Relaxed surfaces of HgGa4As4Se (R3m)

Miller indices refer to the conventional cell with roughly a = 4.1 Å, c = 51.1 Å. A slab's termination, or an adsorbate's site, needn't be the most stable one. Unless it was free, the lattice is the bulk crystal's, which may come from another functional.

A (11-20) slab (24 As, 24 Ga, 6 Hg and 6 Se atoms), relaxed in r2SCAN+rVV10:
60
Lattice="6.9731 0 0 2.3244 16.7884 0 0 0 24.2048" pbc="T T F"
Se 4.56 15.365 6.573
As 7.032 2.66 6.824
As 7.069 12.328 6.842
As 4.706 5.854 6.89
As 2.398 9.093 6.891
Hg 0.135 0.19 7.399
Ga 4.935 13.227 7.511
Ga 4.899 3.533 7.564
Ga 2.587 6.783 7.592
Ga 7.247 10.022 7.575
Hg 5.697 16.687 8.582
Ga 1.059 3.264 8.985
Ga 5.728 6.533 9.027
Ga 3.416 9.804 9.023
Ga 8.065 13.053 8.974
As 3.379 2.422 9.088
As 5.735 8.989 9.148
As 3.424 12.267 9.138
Se 8.056 15.469 9.074
As 1.078 5.723 9.15
Se 4.615 15.471 10.904
As 6.902 2.475 11.052
Ga 4.564 3.231 11.131
As 4.578 5.71 11.059
As 2.277 9.003 11.075
Ga 6.929 9.824 11.147
As 6.941 12.286 11.051
Ga 2.26 6.534 11.159
Ga 4.61 13.073 11.154
Hg 9.214 16.722 11.255
Hg 5.727 16.722 12.95
Ga 5.746 6.534 13.046
Ga 1.078 3.231 13.074
As 1.091 5.71 13.146
As 5.763 9.003 13.129
Ga 3.443 9.824 13.058
Ga 8.096 13.073 13.051
As 3.416 2.475 13.153
As 3.454 12.286 13.154
Se 8.101 15.471 13.301
As 6.865 2.422 15.117
As 4.564 5.723 15.054
As 2.249 8.989 15.057
As 6.91 12.267 15.067
Se 4.569 15.469 15.131
Ga 4.546 3.264 15.219
Ga 2.241 6.533 15.178
Ga 6.902 9.804 15.182
Ga 4.578 13.053 15.231
Hg 9.184 16.687 15.623
Ga 1.413 3.533 16.641
Ga 6.074 6.783 16.613
Ga 3.76 10.022 16.629
Ga 8.421 13.227 16.693
Hg 3.621 0.19 16.806
As 1.22 5.854 17.315
As 5.884 9.093 17.314
As 3.546 2.66 17.38
As 3.583 12.328 17.363
Se 8.047 15.365 17.632

A (0 1 -1 20) slab (24 As, 24 Ga, 6 Hg and 6 Se atoms), relaxed in r2SCAN+rVV10 with the first 20 atoms held:
60
Lattice="4.0259 0 0 0 28.6726 0 0 0 24.7562" pbc="T T F"
Ga 2.013 9.006 11.245
Se 0 13.241 11.153
Ga 2.013 3.343 11.344
As 0 7.604 11.289
As 0 1.932 11.375
Ga 2.013 26.345 11.432
Ga 2.013 20.672 11.517
As 0 24.934 11.464
Hg 2.013 14.962 11.551
As 0 19.271 11.562
Se 2.013 10.414 13.194
As 2.013 4.778 13.33
Ga 0 6.18 13.286
Ga 0 0.517 13.386
As 2.013 27.778 13.416
As 2.013 22.108 13.505
Ga 0 23.518 13.473
Hg 0 12.136 13.593
As 2.013 16.444 13.603
Ga 0 17.845 13.558
Se 0 19.031 6.74
As 0 7.382 7.086
As 0 13.204 7.094
As 0 1.722 7.175
As 0 24.706 7.267
Hg 2.013 20.445 7.64
Ga 2.013 8.574 7.737
Ga 2.013 2.901 7.821
Ga 2.013 14.362 7.833
Ga 2.013 25.885 7.9
Ga 0 11.868 9.131
Ga 0 6.191 9.246
Se 2.013 16.276 9.181
Hg 0 18.195 9.214
Ga 0 0.508 9.334
As 2.013 10.451 9.265
As 2.013 4.78 9.352
Ga 0 23.508 9.44
As 2.013 27.774 9.427
As 2.013 22.12 9.544
Se 0 7.634 15.248
As 0 1.947 15.35
Ga 2.013 3.316 15.351
As 0 25.01 15.444
As 0 19.347 15.521
Ga 2.013 26.418 15.491
As 0 13.677 15.62
Ga 2.013 20.769 15.579
Hg 2.013 9.487 15.716
Ga 2.013 15.096 15.662
Hg 0 5.736 16.909
Ga 0 0.147 16.972
Ga 0 23.188 17.034
Ga 0 17.521 17.101
Ga 0 11.849 17.191
Se 2.013 4.26 17.616
As 2.013 27.664 17.642
As 2.013 22.02 17.715
As 2.013 16.348 17.793
As 2.013 10.696 17.959

A (11-23) slab (48 As, 48 Ga, 12 Hg and 12 Se atoms), relaxed in r2SCAN+rVV10 with the first 44 atoms held:
120
Lattice="13.9462 0 0 -1.1622 16.9086 0 0 0 26.1319" pbc="T T F"
Se 1.162 15.13 10.909
Se 8.135 15.13 10.909
Hg 5.811 16.451 11.067
Hg 12.784 16.451 11.067
As 0 2.056 11.369
As 6.973 2.056 11.369
Ga 4.649 2.834 11.462
Ga 11.622 2.834 11.462
As 4.649 5.269 11.754
As 11.622 5.269 11.754
Ga 2.324 6.064 11.849
Ga 9.297 6.064 11.849
As 2.324 8.494 12.141
As 9.297 8.494 12.141
Ga 0 9.29 12.236
Ga 6.973 9.29 12.236
As 0 11.723 12.528
As 6.973 11.723 12.528
Ga 4.649 12.502 12.621
Ga 11.622 12.502 12.621
Se 4.649 14.89 12.908
Se 11.622 14.89 12.908
Hg 2.324 16.211 13.066
Hg 9.297 16.211 13.066
As 3.487 1.816 13.367
As 10.46 1.816 13.367
Ga 1.162 2.595 13.461
Ga 8.135 2.595 13.461
As 1.162 5.03 13.753
As 8.135 5.03 13.753
Ga 5.811 5.824 13.848
Ga 12.784 5.824 13.848
As 5.811 8.255 14.139
As 12.784 8.255 14.139
Ga 3.487 9.051 14.235
Ga 10.46 9.051 14.235
As 3.487 11.483 14.526
As 10.46 11.483 14.526
Ga 1.162 12.263 14.62
Ga 8.135 12.263 14.62
Se 1.162 14.65 14.906
Se 8.135 14.65 14.906
Hg 5.811 15.972 15.065
Hg 12.784 15.972 15.065
As 0.148 2.646 7.222
As 6.97 2.175 7.285
As 4.802 5.847 7.587
As 11.746 5.882 7.591
Hg 13.612 0.269 7.76
Ga 5.137 3.459 7.911
Ga 11.959 3.515 7.976
As 2.479 9.064 7.969
As 9.435 9.054 7.971
Se 11.2 14.978 8.06
As 0.233 12.287 8.333
As 7.144 12.268 8.315
Ga 2.687 6.681 8.369
Ga 9.595 6.672 8.382
Se 4.903 15.366 8.517
Ga 0.359 9.889 8.748
Ga 7.306 9.892 8.745
Ga 12.008 12.934 9.048
Ga 5.007 13.088 9.067
As 3.485 2.286 9.348
Ga 7.969 2.959 9.265
Hg 2.849 16.704 9.301
Hg 9.507 16.685 9.329
As 10.407 2.292 9.371
Ga 1.163 3.047 9.437
As 8.117 5.406 9.791
As 1.137 5.478 9.782
Ga 5.803 6.258 9.795
Ga 12.757 6.282 9.806
As 5.789 8.687 10.171
As 12.757 8.711 10.167
Ga 3.469 9.51 10.191
Ga 10.424 9.498 10.186
As 3.475 11.952 10.542
Ga 8.071 12.717 10.546
As 10.425 11.944 10.557
Ga 1.141 12.727 10.595
As -0.072 1.573 15.349
As 6.917 1.583 15.356
Ga 4.569 2.304 15.546
Ga 11.502 2.238 15.553
As 11.57 4.725 15.709
As 4.606 4.766 15.712
Ga 2.291 5.563 15.899
Ga 9.262 5.566 15.888
As 2.283 8.009 16.101
As 9.261 8.012 16.1
Ga -0.039 8.818 16.286
Ga 6.944 8.837 16.273
As -0.015 11.286 16.528
As 6.954 11.282 16.505
Ga 4.636 12.167 16.64
Ga 11.552 12.038 16.658
Se 11.304 14.495 16.872
Ga 1.468 2.408 17.018
Ga 8.412 2.451 17.047
Hg 2.615 15.887 16.954
Se 4.815 14.497 17.155
Ga 6.123 5.647 17.363
Ga 13.082 5.625 17.358
As 3.572 1.43 17.616
As 10.483 1.39 17.62
Hg 8.605 15.846 17.574
Ga 3.853 8.842 17.734
Ga 10.793 8.866 17.757
As 1.262 4.635 17.936
As 8.241 4.674 17.947
Ga 1.62 11.929 18.227
Ga 8.497 12.11 18.205
As 5.957 7.848 18.312
As 12.906 7.84 18.313
Hg -0.693 14.417 18.355
As 3.763 11.038 18.691
As 10.625 11.075 18.713
Se 8.011 14.053 19.323
Se 1.418 13.937 19.456
